Relaxed structures from a DFT study of O2 adsorbed on Ir(111) precovered with 1.2 (MeCp) per nm²

They can include metastable forms and reference structures, such as a clean host or a free molecule. Learned potentials proposed many of the starting structures, and made any amorphous part.

A slab (C12H14Ir150O2), relaxed in rev-vdW-DF2 with the first 100 atoms held:
178
Lattice="13.643 0 0 -6.8215 11.8152 0 0 0 27.5" pbc="T T F"
Ir 1.364 0.788 6
Ir 4.093 0.788 6
Ir 6.821 0.788 6
Ir 9.55 0.788 6
Ir 12.279 0.788 6
Ir 0 3.151 6
Ir 2.729 3.151 6
Ir 5.457 3.151 6
Ir 8.186 3.151 6
Ir 10.914 3.151 6
Ir -1.364 5.514 6
Ir 1.364 5.514 6
Ir 4.093 5.514 6
Ir 6.822 5.514 6
Ir 9.55 5.514 6
Ir -2.729 7.877 6
Ir 0 7.877 6
Ir 2.729 7.877 6
Ir 5.457 7.877 6
Ir 8.186 7.877 6
Ir -4.093 10.24 6
Ir -1.364 10.24 6
Ir 1.364 10.24 6
Ir 4.093 10.24 6
Ir 6.822 10.24 6
Ir 0 0 8.228
Ir 2.729 0 8.228
Ir 5.457 0 8.228
Ir 8.186 0 8.228
Ir 10.914 0 8.228
Ir -1.364 2.363 8.228
Ir 1.364 2.363 8.228
Ir 4.093 2.363 8.228
Ir 6.822 2.363 8.228
Ir 9.55 2.363 8.228
Ir -2.729 4.726 8.228
Ir 0 4.726 8.228
Ir 2.729 4.726 8.228
Ir 5.457 4.726 8.228
Ir 8.186 4.726 8.228
Ir -4.093 7.089 8.228
Ir -1.364 7.089 8.228
Ir 1.364 7.089 8.228
Ir 4.093 7.089 8.228
Ir 6.821 7.089 8.228
Ir -5.457 9.452 8.228
Ir -2.729 9.452 8.228
Ir 0 9.452 8.228
Ir 2.729 9.452 8.228
Ir 5.457 9.452 8.228
Ir 0 1.575 10.456
Ir 2.729 1.575 10.456
Ir 5.457 1.575 10.456
Ir 8.186 1.575 10.456
Ir 10.914 1.575 10.456
Ir -1.364 3.938 10.456
Ir 1.364 3.938 10.456
Ir 4.093 3.938 10.456
Ir 6.822 3.938 10.456
Ir 9.55 3.938 10.456
Ir -2.729 6.301 10.456
Ir 0 6.301 10.456
Ir 2.729 6.301 10.456
Ir 5.457 6.301 10.456
Ir 8.186 6.301 10.456
Ir -4.093 8.665 10.456
Ir -1.364 8.665 10.456
Ir 1.364 8.665 10.456
Ir 4.093 8.665 10.456
Ir 6.821 8.665 10.456
Ir -5.457 11.027 10.456
Ir -2.729 11.027 10.456
Ir 0 11.027 10.456
Ir 2.729 11.027 10.456
Ir 5.457 11.027 10.456
Ir 1.364 0.788 12.684
Ir 4.093 0.788 12.684
Ir 6.821 0.788 12.684
Ir 9.55 0.788 12.684
Ir 12.279 0.788 12.684
Ir 0 3.151 12.684
Ir 2.729 3.151 12.684
Ir 5.457 3.151 12.684
Ir 8.186 3.151 12.684
Ir 10.914 3.151 12.684
Ir -1.364 5.514 12.684
Ir 1.364 5.514 12.684
Ir 4.093 5.514 12.684
Ir 6.822 5.514 12.684
Ir 9.55 5.514 12.684
Ir -2.729 7.877 12.684
Ir 0 7.877 12.684
Ir 2.729 7.877 12.684
Ir 5.457 7.877 12.684
Ir 8.186 7.877 12.684
Ir -4.093 10.24 12.684
Ir -1.364 10.24 12.684
Ir 1.364 10.24 12.684
Ir 4.093 10.24 12.684
Ir 6.822 10.24 12.684
Ir 2.726 0 14.889
Ir 5.455 0.004 14.883
Ir 13.634 0 14.889
Ir -1.367 2.376 14.889
Ir 1.366 2.37 14.888
Ir 4.096 2.373 14.893
Ir 6.845 2.352 14.929
Ir 9.526 2.364 14.946
Ir -0.005 4.728 14.904
Ir 5.458 4.736 14.908
Ir 8.2 4.718 14.912
Ir 10.911 4.723 14.915
Ir 2.729 4.75 14.915
Ir -4.082 7.076 14.91
Ir -1.382 7.075 14.915
Ir 1.376 7.083 14.907
Ir 4.087 7.092 14.918
Ir 6.813 7.084 14.91
Ir -2.731 9.443 14.882
Ir 0.007 9.437 14.895
Ir 5.438 9.445 14.912
Ir 8.179 9.446 14.9
Ir 2.738 9.461 14.942
Ir 1.36 11.809 14.887
Ir 4.068 11.798 14.927
Ir 10.979 1.573 17.036
Ir 8.164 6.32 17.049
Ir 0.022 1.571 17.07
Ir 2.732 1.566 17.075
Ir 5.445 1.569 17.074
Ir 1.365 3.919 17.072
Ir 4.093 3.894 17.064
Ir 6.803 3.933 17.071
Ir 0.011 6.314 17.054
Ir -4.095 8.692 17.069
Ir -1.376 8.685 17.075
Ir 1.32 8.684 17.054
Ir 6.856 8.69 17.063
Ir -5.453 11.036 17.081
Ir -2.738 11.033 17.074
Ir -0.068 10.996 17.051
Ir 5.485 11.047 17.078
Ir 8.176 1.556 17.194
Ir -1.327 3.928 17.153
Ir 9.543 3.931 17.248
Ir 5.485 6.282 17.167
Ir 2.725 11.077 17.16
Ir -2.723 6.333 17.278
Ir 2.71 6.282 17.263
Ir 4.109 8.688 17.253
O 8.505 1.002 19.069
O 2.399 11.579 19.053
C 10.441 3.626 19.248
C -1.817 4.207 19.214
C 4.972 6.572 19.221
C 9.463 4.676 19.306
C -2.046 5.692 19.267
C 3.571 6.025 19.262
C 10.188 5.977 19.317
C 2.621 7.104 19.305
C 4.779 8.062 19.26
C 3.379 8.385 19.3
H 10.254 2.618 19.628
H 3.378 5.033 19.676
H -1.286 6.357 19.683
H 1.626 7.031 19.745
H 5.557 8.714 19.663
H 2.968 9.302 19.727
H 8.474 4.56 19.75
H -3.884 6.875 19.764
H 0.181 4.09 20.049
H -0.705 2.55 20.066
H 6.053 4.904 20.085
H 6.946 6.451 20.098
C -0.812 3.637 20.196
C 5.953 5.992 20.22
H -1.139 3.835 21.234
H 5.608 6.184 21.253

A slab (C12H14Ir150O2), relaxed in rev-vdW-DF2 with the first 100 atoms held:
178
Lattice="13.643 0 0 -6.8215 11.8152 0 0 0 27.5" pbc="T T F"
Ir 1.364 0.788 6
Ir 4.093 0.788 6
Ir 6.821 0.788 6
Ir 9.55 0.788 6
Ir 12.279 0.788 6
Ir 0 3.151 6
Ir 2.729 3.151 6
Ir 5.457 3.151 6
Ir 8.186 3.151 6
Ir 10.914 3.151 6
Ir -1.364 5.514 6
Ir 1.364 5.514 6
Ir 4.093 5.514 6
Ir 6.822 5.514 6
Ir 9.55 5.514 6
Ir -2.729 7.877 6
Ir 0 7.877 6
Ir 2.729 7.877 6
Ir 5.457 7.877 6
Ir 8.186 7.877 6
Ir -4.093 10.24 6
Ir -1.364 10.24 6
Ir 1.364 10.24 6
Ir 4.093 10.24 6
Ir 6.822 10.24 6
Ir 0 0 8.228
Ir 2.729 0 8.228
Ir 5.457 0 8.228
Ir 8.186 0 8.228
Ir 10.914 0 8.228
Ir -1.364 2.363 8.228
Ir 1.364 2.363 8.228
Ir 4.093 2.363 8.228
Ir 6.822 2.363 8.228
Ir 9.55 2.363 8.228
Ir -2.729 4.726 8.228
Ir 0 4.726 8.228
Ir 2.729 4.726 8.228
Ir 5.457 4.726 8.228
Ir 8.186 4.726 8.228
Ir -4.093 7.089 8.228
Ir -1.364 7.089 8.228
Ir 1.364 7.089 8.228
Ir 4.093 7.089 8.228
Ir 6.821 7.089 8.228
Ir -5.457 9.452 8.228
Ir -2.729 9.452 8.228
Ir 0 9.452 8.228
Ir 2.729 9.452 8.228
Ir 5.457 9.452 8.228
Ir 0 1.575 10.456
Ir 2.729 1.575 10.456
Ir 5.457 1.575 10.456
Ir 8.186 1.575 10.456
Ir 10.914 1.575 10.456
Ir -1.364 3.938 10.456
Ir 1.364 3.938 10.456
Ir 4.093 3.938 10.456
Ir 6.822 3.938 10.456
Ir 9.55 3.938 10.456
Ir -2.729 6.301 10.456
Ir 0 6.301 10.456
Ir 2.729 6.301 10.456
Ir 5.457 6.301 10.456
Ir 8.186 6.301 10.456
Ir -4.093 8.665 10.456
Ir -1.364 8.665 10.456
Ir 1.364 8.665 10.456
Ir 4.093 8.665 10.456
Ir 6.821 8.665 10.456
Ir -5.457 11.027 10.456
Ir -2.729 11.027 10.456
Ir 0 11.027 10.456
Ir 2.729 11.027 10.456
Ir 5.457 11.027 10.456
Ir 1.364 0.788 12.684
Ir 4.093 0.788 12.684
Ir 6.821 0.788 12.684
Ir 9.55 0.788 12.684
Ir 12.279 0.788 12.684
Ir 0 3.151 12.684
Ir 2.729 3.151 12.684
Ir 5.457 3.151 12.684
Ir 8.186 3.151 12.684
Ir 10.914 3.151 12.684
Ir -1.364 5.514 12.684
Ir 1.364 5.514 12.684
Ir 4.093 5.514 12.684
Ir 6.822 5.514 12.684
Ir 9.55 5.514 12.684
Ir -2.729 7.877 12.684
Ir 0 7.877 12.684
Ir 2.729 7.877 12.684
Ir 5.457 7.877 12.684
Ir 8.186 7.877 12.684
Ir -4.093 10.24 12.684
Ir -1.364 10.24 12.684
Ir 1.364 10.24 12.684
Ir 4.093 10.24 12.684
Ir 6.822 10.24 12.684
Ir 8.184 0.006 14.888
Ir -1.363 2.362 14.882
Ir 1.369 2.359 14.894
Ir 4.092 2.358 14.891
Ir 6.811 2.362 14.889
Ir 9.555 2.364 14.883
Ir -2.726 4.737 14.894
Ir 0.003 4.73 14.888
Ir 2.726 4.744 14.917
Ir 5.449 4.742 14.903
Ir 8.182 4.732 14.886
Ir -4.096 7.11 14.913
Ir -1.363 7.108 14.907
Ir 1.377 7.087 14.894
Ir 4.086 7.095 14.915
Ir 6.814 7.093 14.903
Ir -5.448 9.445 14.912
Ir 5.44 9.447 14.916
Ir -2.732 9.455 14.922
Ir -0.011 9.473 14.941
Ir 2.739 9.467 14.942
Ir -4.078 11.805 14.905
Ir 4.072 11.8 14.922
Ir 6.822 11.809 14.902
Ir -1.362 11.797 14.959
Ir 8.193 1.653 17.045
Ir 1.336 8.61 17.033
Ir -0.009 1.582 17.081
Ir 2.722 1.595 17.07
Ir 5.457 1.607 17.08
Ir 10.92 1.592 17.073
Ir -1.37 3.932 17.076
Ir 1.337 3.915 17.08
Ir 4.095 3.895 17.059
Ir 6.826 3.934 17.074
Ir 9.555 3.94 17.073
Ir -2.726 6.26 17.062
Ir -0.014 6.273 17.065
Ir 5.483 6.282 17.15
Ir 8.18 6.277 17.067
Ir 6.825 8.674 17.053
Ir 0.058 11.032 17.148
Ir -5.492 11.058 17.053
Ir 5.47 11.056 17.077
Ir -1.351 8.644 17.175
Ir 2.723 11.05 17.165
Ir 2.712 6.258 17.265
Ir -4.121 8.632 17.253
Ir 4.105 8.677 17.265
Ir -2.732 11.053 17.274
O 0.684 11.059 19.041
O 2.108 11.136 19.049
C 5.007 6.549 19.213
C -1.895 8.955 19.231
C 3.617 5.976 19.256
C 2.645 7.034 19.313
C 4.785 8.034 19.266
C 3.38 8.328 19.31
C -3.273 8.355 19.254
C -4.269 9.392 19.297
C -2.15 10.44 19.285
C -3.561 10.699 19.311
H 3.443 4.975 19.658
H -3.431 7.35 19.651
H 5.548 8.698 19.68
H 2.951 9.242 19.727
H -5.264 9.276 19.727
H -1.412 11.114 19.72
H -4.012 11.597 19.735
H 1.657 6.935 19.762
H 7.005 6.428 20.045
H 6.125 4.888 20.051
H -0.795 7.306 20.104
H 0.077 8.871 20.118
C 6.013 5.973 20.19
C -0.906 8.394 20.234
H 5.687 6.163 21.23
H -1.26 8.587 21.264

A slab (C12H14Ir150O2), relaxed in rev-vdW-DF2 with the first 100 atoms held:
178
Lattice="13.643 0 0 -6.8215 11.8152 0 0 0 27.5" pbc="T T F"
Ir 1.364 0.788 6
Ir 4.093 0.788 6
Ir 6.821 0.788 6
Ir 9.55 0.788 6
Ir 12.279 0.788 6
Ir 0 3.151 6
Ir 2.729 3.151 6
Ir 5.457 3.151 6
Ir 8.186 3.151 6
Ir 10.914 3.151 6
Ir -1.364 5.514 6
Ir 1.364 5.514 6
Ir 4.093 5.514 6
Ir 6.822 5.514 6
Ir 9.55 5.514 6
Ir -2.729 7.877 6
Ir 0 7.877 6
Ir 2.729 7.877 6
Ir 5.457 7.877 6
Ir 8.186 7.877 6
Ir -4.093 10.24 6
Ir -1.364 10.24 6
Ir 1.364 10.24 6
Ir 4.093 10.24 6
Ir 6.822 10.24 6
Ir 0 0 8.228
Ir 2.729 0 8.228
Ir 5.457 0 8.228
Ir 8.186 0 8.228
Ir 10.914 0 8.228
Ir -1.364 2.363 8.228
Ir 1.364 2.363 8.228
Ir 4.093 2.363 8.228
Ir 6.822 2.363 8.228
Ir 9.55 2.363 8.228
Ir -2.729 4.726 8.228
Ir 0 4.726 8.228
Ir 2.729 4.726 8.228
Ir 5.457 4.726 8.228
Ir 8.186 4.726 8.228
Ir -4.093 7.089 8.228
Ir -1.364 7.089 8.228
Ir 1.364 7.089 8.228
Ir 4.093 7.089 8.228
Ir 6.821 7.089 8.228
Ir -5.457 9.452 8.228
Ir -2.729 9.452 8.228
Ir 0 9.452 8.228
Ir 2.729 9.452 8.228
Ir 5.457 9.452 8.228
Ir 0 1.575 10.456
Ir 2.729 1.575 10.456
Ir 5.457 1.575 10.456
Ir 8.186 1.575 10.456
Ir 10.914 1.575 10.456
Ir -1.364 3.938 10.456
Ir 1.364 3.938 10.456
Ir 4.093 3.938 10.456
Ir 6.822 3.938 10.456
Ir 9.55 3.938 10.456
Ir -2.729 6.301 10.456
Ir 0 6.301 10.456
Ir 2.729 6.301 10.456
Ir 5.457 6.301 10.456
Ir 8.186 6.301 10.456
Ir -4.093 8.665 10.456
Ir -1.364 8.665 10.456
Ir 1.364 8.665 10.456
Ir 4.093 8.665 10.456
Ir 6.821 8.665 10.456
Ir -5.457 11.027 10.456
Ir -2.729 11.027 10.456
Ir 0 11.027 10.456
Ir 2.729 11.027 10.456
Ir 5.457 11.027 10.456
Ir 1.364 0.788 12.684
Ir 4.093 0.788 12.684
Ir 6.821 0.788 12.684
Ir 9.55 0.788 12.684
Ir 12.279 0.788 12.684
Ir 0 3.151 12.684
Ir 2.729 3.151 12.684
Ir 5.457 3.151 12.684
Ir 8.186 3.151 12.684
Ir 10.914 3.151 12.684
Ir -1.364 5.514 12.684
Ir 1.364 5.514 12.684
Ir 4.093 5.514 12.684
Ir 6.822 5.514 12.684
Ir 9.55 5.514 12.684
Ir -2.729 7.877 12.684
Ir 0 7.877 12.684
Ir 2.729 7.877 12.684
Ir 5.457 7.877 12.684
Ir 8.186 7.877 12.684
Ir -4.093 10.24 12.684
Ir -1.364 10.24 12.684
Ir 1.364 10.24 12.684
Ir 4.093 10.24 12.684
Ir 6.822 10.24 12.684
Ir 2.729 0.002 14.891
Ir 5.463 0.013 14.894
Ir 8.196 0.024 14.924
Ir 1.363 2.363 14.894
Ir 4.105 2.363 14.9
Ir 6.827 2.367 14.917
Ir 9.538 2.356 14.907
Ir 12.274 2.355 14.878
Ir 2.733 4.725 14.896
Ir 5.474 4.727 14.92
Ir 8.175 4.717 14.911
Ir -2.736 4.751 14.93
Ir 0.002 4.754 14.918
Ir -4.079 7.08 14.927
Ir -1.364 7.096 14.88
Ir 1.351 7.082 14.921
Ir 4.088 7.103 14.916
Ir 6.82 7.094 14.903
Ir 2.743 9.445 14.904
Ir 8.171 9.447 14.901
Ir -2.736 9.457 14.888
Ir 0.01 9.458 14.888
Ir 5.454 9.45 14.918
Ir 4.101 11.802 14.901
Ir 6.801 11.801 14.918
Ir -1.365 3.872 17.048
Ir -1.369 8.725 17.049
Ir 2.715 11.031 17.048
Ir 0.005 1.593 17.077
Ir 2.719 1.578 17.073
Ir 10.934 1.576 17.062
Ir 1.37 3.927 17.084
Ir 4.053 3.947 17.059
Ir 9.575 3.94 17.061
Ir 2.709 6.284 17.076
Ir 5.452 6.286 17.061
Ir 8.188 6.317 17.07
Ir -4.082 8.669 17.072
Ir 1.341 8.654 17.065
Ir -5.418 11.042 17.052
Ir -2.74 11.025 17.078
Ir -0.002 10.995 17.051
Ir 5.436 1.557 17.153
Ir -2.71 6.294 17.185
Ir -0.025 6.286 17.19
Ir 6.851 8.659 17.16
Ir 8.195 1.548 17.302
Ir 6.808 3.967 17.258
Ir 4.067 8.642 17.262
Ir 5.477 11.049 17.297
O -2.078 6.281 19.062
O -0.665 6.313 19.065
C 5.949 1.877 19.2
C 6.313 8.946 19.202
C 7.336 1.31 19.335
C 8.278 2.401 19.326
C 6.122 3.36 19.264
C 7.523 3.682 19.305
C 4.943 8.354 19.265
C 3.962 9.404 19.306
C 6.109 10.432 19.332
C 4.694 10.701 19.323
H 5.336 4.01 19.652
H 7.935 4.596 19.735
H 4.767 7.351 19.658
H 2.967 9.295 19.741
H 0.094 11.029 19.72
H -5.509 11.115 19.706
H 5.17 1.434 19.835
H 9.272 2.339 19.774
H 7.085 8.5 19.842
H 4.262 11.598 19.772
H 0.056 0.523 20.02
H 1.776 11.52 20.05
C 7.551 0.034 20.098
C 7.107 11.266 20.083
H 7.096 10.959 21.146
H 7.281 0.204 21.157

A slab (C12H14Ir150O2), relaxed in rev-vdW-DF2 with the first 100 atoms held:
178
Lattice="13.643 0 0 -6.8215 11.8152 0 0 0 27.5" pbc="T T F"
Ir 1.364 0.788 6
Ir 4.093 0.788 6
Ir 6.821 0.788 6
Ir 9.55 0.788 6
Ir 12.279 0.788 6
Ir 0 3.151 6
Ir 2.729 3.151 6
Ir 5.457 3.151 6
Ir 8.186 3.151 6
Ir 10.914 3.151 6
Ir -1.364 5.514 6
Ir 1.364 5.514 6
Ir 4.093 5.514 6
Ir 6.822 5.514 6
Ir 9.55 5.514 6
Ir -2.729 7.877 6
Ir 0 7.877 6
Ir 2.729 7.877 6
Ir 5.457 7.877 6
Ir 8.186 7.877 6
Ir -4.093 10.24 6
Ir -1.364 10.24 6
Ir 1.364 10.24 6
Ir 4.093 10.24 6
Ir 6.822 10.24 6
Ir 0 0 8.228
Ir 2.729 0 8.228
Ir 5.457 0 8.228
Ir 8.186 0 8.228
Ir 10.914 0 8.228
Ir -1.364 2.363 8.228
Ir 1.364 2.363 8.228
Ir 4.093 2.363 8.228
Ir 6.822 2.363 8.228
Ir 9.55 2.363 8.228
Ir -2.729 4.726 8.228
Ir 0 4.726 8.228
Ir 2.729 4.726 8.228
Ir 5.457 4.726 8.228
Ir 8.186 4.726 8.228
Ir -4.093 7.089 8.228
Ir -1.364 7.089 8.228
Ir 1.364 7.089 8.228
Ir 4.093 7.089 8.228
Ir 6.821 7.089 8.228
Ir -5.457 9.452 8.228
Ir -2.729 9.452 8.228
Ir 0 9.452 8.228
Ir 2.729 9.452 8.228
Ir 5.457 9.452 8.228
Ir 0 1.575 10.456
Ir 2.729 1.575 10.456
Ir 5.457 1.575 10.456
Ir 8.186 1.575 10.456
Ir 10.914 1.575 10.456
Ir -1.364 3.938 10.456
Ir 1.364 3.938 10.456
Ir 4.093 3.938 10.456
Ir 6.822 3.938 10.456
Ir 9.55 3.938 10.456
Ir -2.729 6.301 10.456
Ir 0 6.301 10.456
Ir 2.729 6.301 10.456
Ir 5.457 6.301 10.456
Ir 8.186 6.301 10.456
Ir -4.093 8.665 10.456
Ir -1.364 8.665 10.456
Ir 1.364 8.665 10.456
Ir 4.093 8.665 10.456
Ir 6.821 8.665 10.456
Ir -5.457 11.027 10.456
Ir -2.729 11.027 10.456
Ir 0 11.027 10.456
Ir 2.729 11.027 10.456
Ir 5.457 11.027 10.456
Ir 1.364 0.788 12.684
Ir 4.093 0.788 12.684
Ir 6.821 0.788 12.684
Ir 9.55 0.788 12.684
Ir 12.279 0.788 12.684
Ir 0 3.151 12.684
Ir 2.729 3.151 12.684
Ir 5.457 3.151 12.684
Ir 8.186 3.151 12.684
Ir 10.914 3.151 12.684
Ir -1.364 5.514 12.684
Ir 1.364 5.514 12.684
Ir 4.093 5.514 12.684
Ir 6.822 5.514 12.684
Ir 9.55 5.514 12.684
Ir -2.729 7.877 12.684
Ir 0 7.877 12.684
Ir 2.729 7.877 12.684
Ir 5.457 7.877 12.684
Ir 8.186 7.877 12.684
Ir -4.093 10.24 12.684
Ir -1.364 10.24 12.684
Ir 1.364 10.24 12.684
Ir 4.093 10.24 12.684
Ir 6.822 10.24 12.684
Ir 6.838 2.347 14.932
Ir 9.523 2.347 14.924
Ir -1.366 2.364 14.876
Ir 1.37 2.363 14.893
Ir 4.096 2.366 14.891
Ir -2.73 4.73 14.896
Ir 0.005 4.733 14.888
Ir 2.732 4.747 14.916
Ir 5.453 4.736 14.905
Ir 8.183 4.727 14.893
Ir -4.097 7.108 14.917
Ir -1.367 7.1 14.905
Ir 1.38 7.086 14.904
Ir 4.089 7.093 14.918
Ir 6.816 7.09 14.905
Ir -5.448 9.444 14.914
Ir -0.005 9.438 14.899
Ir 5.441 9.447 14.918
Ir -2.735 9.452 14.912
Ir 2.738 9.458 14.941
Ir -4.079 11.803 14.906
Ir -1.382 11.814 14.902
Ir 1.355 11.805 14.886
Ir 4.066 11.793 14.921
Ir 6.821 11.81 14.896
Ir 1.334 8.672 17.047
Ir -0.026 11.015 17.024
Ir -5.492 11.057 17.049
Ir 0.002 1.585 17.078
Ir 2.724 1.596 17.07
Ir 5.45 1.599 17.076
Ir 10.971 1.616 17.052
Ir -1.359 3.941 17.075
Ir 1.345 3.926 17.079
Ir 4.091 3.9 17.059
Ir 6.828 3.943 17.079
Ir 9.556 3.95 17.081
Ir -2.728 6.259 17.063
Ir -0.013 6.283 17.067
Ir 8.181 6.282 17.076
Ir 6.832 8.676 17.056
Ir 5.473 11.056 17.077
Ir 8.203 1.581 17.201
Ir 5.487 6.282 17.158
Ir -1.343 8.645 17.162
Ir 2.724 11.083 17.162
Ir 2.712 6.276 17.264
Ir -4.114 8.642 17.27
Ir 4.106 8.689 17.264
Ir -2.728 11.062 17.265
O 8.498 1 19.071
O 2.355 11.562 19.054
C 5.003 6.573 19.218
C -1.84 8.95 19.218
C 3.61 6.007 19.26
C 2.643 7.069 19.309
C 4.786 8.06 19.262
C -3.234 8.386 19.264
C 3.381 8.363 19.305
C -4.199 9.45 19.308
C -2.05 10.439 19.261
C -3.454 10.741 19.306
H 3.43 5.01 19.666
H -3.412 7.39 19.676
H 5.552 8.722 19.673
H 2.962 9.273 19.74
H -1.278 11.096 19.67
H -3.876 11.646 19.745
H 1.654 6.971 19.756
H -5.191 9.366 19.753
H 6.107 4.911 20.07
H 6.997 6.447 20.058
H -0.735 7.299 20.081
H 0.138 8.859 20.091
C 6.003 5.998 20.202
C -0.848 8.386 20.215
H 5.675 6.195 21.24
H -1.193 8.575 21.248

A slab (C12H14Ir150), relaxed in rev-vdW-DF2 with the first 100 atoms held:
176
Lattice="13.643 0 0 -6.8215 11.8152 0 0 0 27.5" pbc="T T F"
Ir 1.364 0.788 6
Ir 4.093 0.788 6
Ir 6.821 0.788 6
Ir 9.55 0.788 6
Ir 12.279 0.788 6
Ir 0 3.151 6
Ir 2.729 3.151 6
Ir 5.457 3.151 6
Ir 8.186 3.151 6
Ir 10.914 3.151 6
Ir -1.364 5.514 6
Ir 1.364 5.514 6
Ir 4.093 5.514 6
Ir 6.822 5.514 6
Ir 9.55 5.514 6
Ir -2.729 7.877 6
Ir 0 7.877 6
Ir 2.729 7.877 6
Ir 5.457 7.877 6
Ir 8.186 7.877 6
Ir -4.093 10.24 6
Ir -1.364 10.24 6
Ir 1.364 10.24 6
Ir 4.093 10.24 6
Ir 6.822 10.24 6
Ir 0 0 8.228
Ir 2.729 0 8.228
Ir 5.457 0 8.228
Ir 8.186 0 8.228
Ir 10.914 0 8.228
Ir -1.364 2.363 8.228
Ir 1.364 2.363 8.228
Ir 4.093 2.363 8.228
Ir 6.822 2.363 8.228
Ir 9.55 2.363 8.228
Ir -2.729 4.726 8.228
Ir 0 4.726 8.228
Ir 2.729 4.726 8.228
Ir 5.457 4.726 8.228
Ir 8.186 4.726 8.228
Ir -4.093 7.089 8.228
Ir -1.364 7.089 8.228
Ir 1.364 7.089 8.228
Ir 4.093 7.089 8.228
Ir 6.821 7.089 8.228
Ir -5.457 9.452 8.228
Ir -2.729 9.452 8.228
Ir 0 9.452 8.228
Ir 2.729 9.452 8.228
Ir 5.457 9.452 8.228
Ir 0 1.575 10.456
Ir 2.729 1.575 10.456
Ir 5.457 1.575 10.456
Ir 8.186 1.575 10.456
Ir 10.914 1.575 10.456
Ir -1.364 3.938 10.456
Ir 1.364 3.938 10.456
Ir 4.093 3.938 10.456
Ir 6.822 3.938 10.456
Ir 9.55 3.938 10.456
Ir -2.729 6.301 10.456
Ir 0 6.301 10.456
Ir 2.729 6.301 10.456
Ir 5.457 6.301 10.456
Ir 8.186 6.301 10.456
Ir -4.093 8.665 10.456
Ir -1.364 8.665 10.456
Ir 1.364 8.665 10.456
Ir 4.093 8.665 10.456
Ir 6.821 8.665 10.456
Ir -5.457 11.027 10.456
Ir -2.729 11.027 10.456
Ir 0 11.027 10.456
Ir 2.729 11.027 10.456
Ir 5.457 11.027 10.456
Ir 1.364 0.788 12.684
Ir 4.093 0.788 12.684
Ir 6.821 0.788 12.684
Ir 9.55 0.788 12.684
Ir 12.279 0.788 12.684
Ir 0 3.151 12.684
Ir 2.729 3.151 12.684
Ir 5.457 3.151 12.684
Ir 8.186 3.151 12.684
Ir 10.914 3.151 12.684
Ir -1.364 5.514 12.684
Ir 1.364 5.514 12.684
Ir 4.093 5.514 12.684
Ir 6.822 5.514 12.684
Ir 9.55 5.514 12.684
Ir -2.729 7.877 12.684
Ir 0 7.877 12.684
Ir 2.729 7.877 12.684
Ir 5.457 7.877 12.684
Ir 8.186 7.877 12.684
Ir -4.093 10.24 12.684
Ir -1.364 10.24 12.684
Ir 1.364 10.24 12.684
Ir 4.093 10.24 12.684
Ir 6.822 10.24 12.684
Ir 2.728 -0.001 14.893
Ir 5.458 0.001 14.89
Ir 10.915 -0.001 14.899
Ir 13.64 0 14.895
Ir -1.369 2.376 14.908
Ir 1.362 2.368 14.894
Ir 4.093 2.371 14.899
Ir 6.826 2.369 14.892
Ir 9.549 2.38 14.919
Ir -2.731 4.728 14.917
Ir -0.006 4.728 14.907
Ir 2.726 4.746 14.918
Ir 5.457 4.739 14.91
Ir 8.201 4.722 14.913
Ir -4.08 7.078 14.911
Ir -1.378 7.082 14.919
Ir 1.375 7.081 14.915
Ir 4.089 7.09 14.918
Ir 6.814 7.084 14.912
Ir -2.729 9.445 14.889
Ir 0.005 9.446 14.901
Ir 2.742 9.441 14.907
Ir 5.442 9.444 14.914
Ir 8.182 9.446 14.9
Ir 1.368 11.814 14.897
Ir 10.915 1.537 17.062
Ir 0.012 1.566 17.079
Ir 2.728 1.566 17.078
Ir 5.453 1.57 17.079
Ir 8.162 1.557 17.083
Ir 1.36 3.915 17.076
Ir 4.095 3.895 17.067
Ir 6.807 3.916 17.07
Ir 0.01 6.312 17.056
Ir 8.166 6.321 17.051
Ir -4.092 8.696 17.073
Ir -1.367 8.697 17.08
Ir 1.331 8.694 17.053
Ir 6.856 8.689 17.062
Ir -5.451 11.034 17.084
Ir -2.729 11.032 17.078
Ir -0.009 11.033 17.083
Ir 2.722 11.047 17.073
Ir 5.464 11.052 17.082
Ir -1.336 3.924 17.153
Ir 5.484 6.285 17.162
Ir 9.532 3.912 17.265
Ir -2.723 6.333 17.272
Ir 2.708 6.28 17.266
Ir 4.103 8.695 17.26
C -1.814 4.215 19.214
C 4.978 6.58 19.217
C 10.443 3.637 19.259
C 9.463 4.687 19.31
C -2.043 5.701 19.261
C -3.452 5.988 19.31
C 3.583 6.019 19.26
C 2.62 7.086 19.306
C 4.77 8.069 19.259
C 3.367 8.375 19.305
H 10.272 2.636 19.661
H 3.401 5.024 19.673
H -1.283 6.366 19.677
H 5.544 8.724 19.666
H 2.949 9.283 19.741
H 8.478 4.577 19.76
H -3.88 6.888 19.755
H 1.627 7.004 19.75
H 0.184 4.106 20.047
H -0.696 2.564 20.068
H 6.071 4.924 20.088
H 6.955 6.476 20.088
C -0.807 3.651 20.197
C 5.966 6.012 20.217
H -1.133 3.849 21.235
H 5.622 6.209 21.25
